Relaxed structures: P2/c GdTaO4(001) on Cmcm Ta3N5(110)

2 cells of GdTaO4(001) on 1 of Ta3N5(110), with [010] along [1-10]; the film is strained by +0.2% and −0.1% in the plane and +0.1% along its normal. The learned potential PET-MAD placed the film on the substrate, for up to three pairs of terminations. DFT then relaxed up to 6 Å on each side of the interface, with the rest of the substrate held and the rest of the film rigid, and the same atoms of each slab alone.

The interface (14 Gd, 70 N, 56 O and 56 Ta atoms), relaxed in r2SCAN+rVV10:
196
Lattice="5.4743 0 0 0 10.272 0 0 0 57.6" pbc="T T F"
N 0.017 5.902 7.197
N 0.022 9.509 7.199
N 0.725 2.568 7.501
Ta 0.86 7.705 7.733
Ta 1.366 0.642 7.918
Ta 1.364 4.5 7.918
N 2.422 6.398 8.04
N 2.427 9.009 8.036
N 3.302 1.212 8.4
N 3.303 3.927 8.395
Ta 4.069 5.758 8.676
Ta 4.071 9.65 8.678
Ta 4.644 2.568 8.953
N 5.16 7.705 9.224
N 0.367 0.751 9.486
N 0.366 4.384 9.486
N 3.914 5.898 10.791
N 3.913 9.512 10.791
N 4.569 2.568 11.047
Ta 4.955 7.702 11.25
Ta 0.092 0.607 11.478
Ta 0.092 4.526 11.478
N 0.919 6.36 11.831
N 0.922 9.046 11.832
N 1.83 1.224 12.099
N 1.83 3.912 12.099
Ta 2.659 5.753 12.412
Ta 2.659 9.655 12.412
Ta 3.265 2.568 12.642
N 3.649 7.704 12.787
N 4.333 0.757 13.045
N 4.333 4.379 13.045
N 2.53 5.893 14.434
N 2.53 9.515 14.434
N 3.214 2.568 14.693
Ta 3.597 7.704 14.838
Ta 4.203 0.617 15.067
Ta 4.203 4.519 15.067
N 5.033 6.36 15.381
N 5.033 9.048 15.381
N 0.459 1.224 15.722
N 0.459 3.912 15.722
Ta 1.289 5.753 16.036
Ta 1.289 9.655 16.036
Ta 1.895 2.568 16.265
N 2.278 7.704 16.41
N 2.962 0.757 16.669
N 2.962 4.379 16.669
N 1.159 5.893 18.058
N 1.159 9.515 18.058
N 1.843 2.568 18.316
Ta 2.226 7.704 18.462
Ta 2.832 0.617 18.691
Ta 2.832 4.519 18.691
N 3.662 6.36 19.005
N 3.662 9.048 19.005
N 4.563 1.224 19.345
N 4.563 3.912 19.345
Ta 5.392 5.753 19.659
Ta 5.392 9.655 19.659
Ta 0.524 2.568 19.888
N 0.907 7.704 20.034
N 1.591 0.757 20.292
N 1.591 4.379 20.292
N 5.263 5.893 21.681
N 5.263 9.515 21.681
N 0.472 2.568 21.94
Ta 0.856 7.704 22.085
Ta 1.462 0.617 22.314
Ta 1.462 4.519 22.314
N 2.291 6.36 22.628
N 2.291 9.048 22.628
N 3.192 1.224 22.969
N 3.192 3.912 22.969
Ta 4.021 5.753 23.283
Ta 4.021 9.655 23.283
Ta 4.627 2.568 23.512
N 5.011 7.704 23.657
N 0.221 0.757 23.916
N 0.221 4.379 23.916
N 3.892 5.893 25.305
N 3.892 9.515 25.305
N 4.576 2.568 25.563
Ta 4.959 7.704 25.708
Ta 0.091 0.617 25.938
Ta 0.091 4.519 25.938
N 0.917 6.358 26.244
N 0.92 9.052 26.214
N 1.827 1.236 26.547
N 1.815 3.908 26.586
Ta 2.651 9.68 26.831
Ta 2.648 5.741 26.893
Ta 3.277 2.558 27.152
N 3.634 7.705 27.274
N 4.325 0.766 27.559
N 4.304 4.367 27.565
N 2.451 9.55 28.816
N 2.461 5.904 28.904
N 3.142 2.512 29.218
Ta 3.597 7.701 29.329
Ta 4.173 4.532 29.615
Ta 4.167 0.612 29.66
N 4.992 9.058 29.745
N 4.957 6.334 29.97
N 0.447 3.894 30.138
Ta 1.378 9.56 30.332
N 0.358 1.212 30.39
Ta 1.347 5.779 30.505
Ta 1.833 2.566 30.72
N 2.154 7.791 30.813
N 2.822 4.425 31.14
N 2.838 0.521 31.234
O 1.165 6.002 32.563
O 1.737 2.507 32.725
O 4.808 8.296 32.659
O 4.638 3.29 32.781
Gd 3.208 9.766 33.352
Gd 2.89 4.516 33.486
Ta 0.282 7.181 33.733
Ta 0.213 2.363 33.879
O 4.935 0.648 34.147
O 4.573 5.878 34.432
O 1.511 8.508 34.578
O 2.015 0.925 35.022
O 1.371 3.424 35.056
O 1.818 6.098 35.102
O 4.153 3.173 35.31
O 4.184 8.418 35.28
Ta 2.831 7.378 36.127
Ta 2.791 2.175 36.238
Gd 0.325 9.913 36.152
Gd 0.217 4.887 36.302
O 4.04 0.998 36.985
O 3.977 6.242 37.058
O 2.097 8.694 37.351
O 1.396 1.16 37.619
O 2.151 3.499 37.556
O 1.401 6.321 37.662
O 4.973 3.723 38.102
O 4.973 8.859 38.102
Ta 0.669 2.485 38.883
Gd 3.193 5.1 38.875
Ta 0.669 7.621 38.883
Gd 3.193 10.236 38.875
O 4.9 1.338 39.665
O 4.9 6.474 39.665
O 2.043 1.487 40.239
O 1.422 3.851 40.153
O 2.043 6.623 40.239
O 1.422 8.987 40.153
O 4.039 3.998 40.729
O 4.039 9.134 40.729
Gd 0.273 0.236 41.52
Ta 2.793 2.852 41.51
Gd 0.273 5.372 41.52
Ta 2.793 7.988 41.51
O 3.965 1.616 42.292
O 3.965 6.752 42.292
O 2.113 4.157 42.806
O 2.113 9.293 42.806
O 1.347 1.799 42.881
O 1.347 6.935 42.881
O 4.973 4.342 43.397
O 4.973 9.478 43.397
Gd 3.193 0.583 44.17
Ta 0.669 3.103 44.177
Gd 3.193 5.719 44.17
Ta 0.669 8.239 44.177
O 4.9 1.957 44.96
O 4.9 7.093 44.96
O 1.442 4.464 45.383
O 1.442 9.6 45.383
O 2.038 2.086 45.571
O 2.038 7.222 45.571
O 4.067 4.596 45.993
O 4.067 9.732 45.993
Gd 0.289 0.854 46.807
Ta 2.827 3.454 46.784
Gd 0.289 5.99 46.807
Ta 2.827 8.59 46.784
O 4.038 2.257 47.607
O 4.038 7.393 47.607
O 2.01 4.794 47.885
O 2.01 9.93 47.885
O 1.471 2.326 48.342
O 1.471 7.462 48.342
O 4.851 4.975 48.69
O 4.851 10.111 48.69
Gd 3.167 1.053 49.379
Ta 0.512 3.647 49.438
Gd 3.167 6.189 49.379
Ta 0.512 8.783 49.438
O 4.786 2.544 50.296
O 4.786 7.68 50.296
O 1.725 4.548 50.483
O 1.725 9.684 50.483

The strained slab of P2/c GdTaO4(001) alone (14 Gd, 56 O and 14 Ta atoms), relaxed in r2SCAN+rVV10:
84
Lattice="5.4743 0 0 0 10.272 0 0 0 32" pbc="T T F"
O 1.742 1.111 6.996
O 1.742 6.247 6.996
O 4.846 3.093 7.189
O 4.846 8.229 7.189
Ta 0.539 1.976 8.07
Gd 3.175 4.572 8.053
Ta 0.539 7.112 8.07
Gd 3.175 9.708 8.053
O 4.852 0.655 8.789
O 4.852 5.791 8.789
O 1.493 3.308 9.164
O 1.493 8.444 9.165
O 2.002 0.849 9.599
O 2.002 5.985 9.599
O 4.058 3.351 9.863
O 4.058 8.487 9.863
Ta 2.827 2.196 10.703
Gd 0.3 4.76 10.697
Ta 2.827 7.332 10.703
Gd 0.3 9.896 10.697
O 4.057 1.054 11.507
O 4.057 6.19 11.507
O 2.068 3.527 11.93
O 2.068 8.663 11.93
O 1.412 1.155 12.129
O 1.412 6.291 12.129
O 4.959 3.701 12.581
O 4.959 8.837 12.581
Ta 0.655 2.463 13.361
Gd 3.179 5.078 13.353
Ta 0.655 7.599 13.361
Gd 3.179 10.214 13.353
O 4.886 1.316 14.143
O 4.886 6.452 14.143
O 1.408 3.828 14.632
O 1.408 8.964 14.632
O 2.029 1.465 14.717
O 2.029 6.601 14.717
O 4.025 3.975 15.207
O 4.025 9.111 15.207
Gd 0.259 0.213 15.999
Ta 2.779 2.83 15.988
Gd 0.259 5.349 15.999
Ta 2.779 7.966 15.988
O 3.951 1.594 16.77
O 3.951 6.73 16.77
O 2.099 4.134 17.285
O 2.099 9.27 17.285
O 1.333 1.777 17.359
O 1.333 6.913 17.359
O 4.959 4.319 17.876
O 4.959 9.455 17.876
Gd 3.179 0.56 18.648
Gd 3.179 5.696 18.648
Ta 0.655 3.081 18.656
Ta 0.655 8.217 18.656
O 4.886 1.935 19.438
O 4.886 7.071 19.438
O 1.428 4.441 19.861
O 1.428 9.577 19.861
O 2.024 2.064 20.049
O 2.024 7.2 20.049
O 4.053 4.574 20.472
O 4.053 9.71 20.472
Gd 0.275 0.832 21.286
Ta 2.813 3.432 21.263
Gd 0.275 5.968 21.286
Ta 2.813 8.568 21.263
O 4.024 2.235 22.085
O 4.024 7.371 22.085
O 1.996 4.772 22.363
O 1.996 9.908 22.363
O 1.457 2.304 22.82
O 1.457 7.44 22.82
O 4.837 4.953 23.169
O 4.837 10.089 23.169
Gd 3.153 1.03 23.857
Ta 0.498 3.624 23.916
Gd 3.153 6.166 23.857
Ta 0.498 8.761 23.916
O 4.772 2.521 24.775
O 4.772 7.657 24.775
O 1.711 4.526 24.962
O 1.711 9.662 24.962
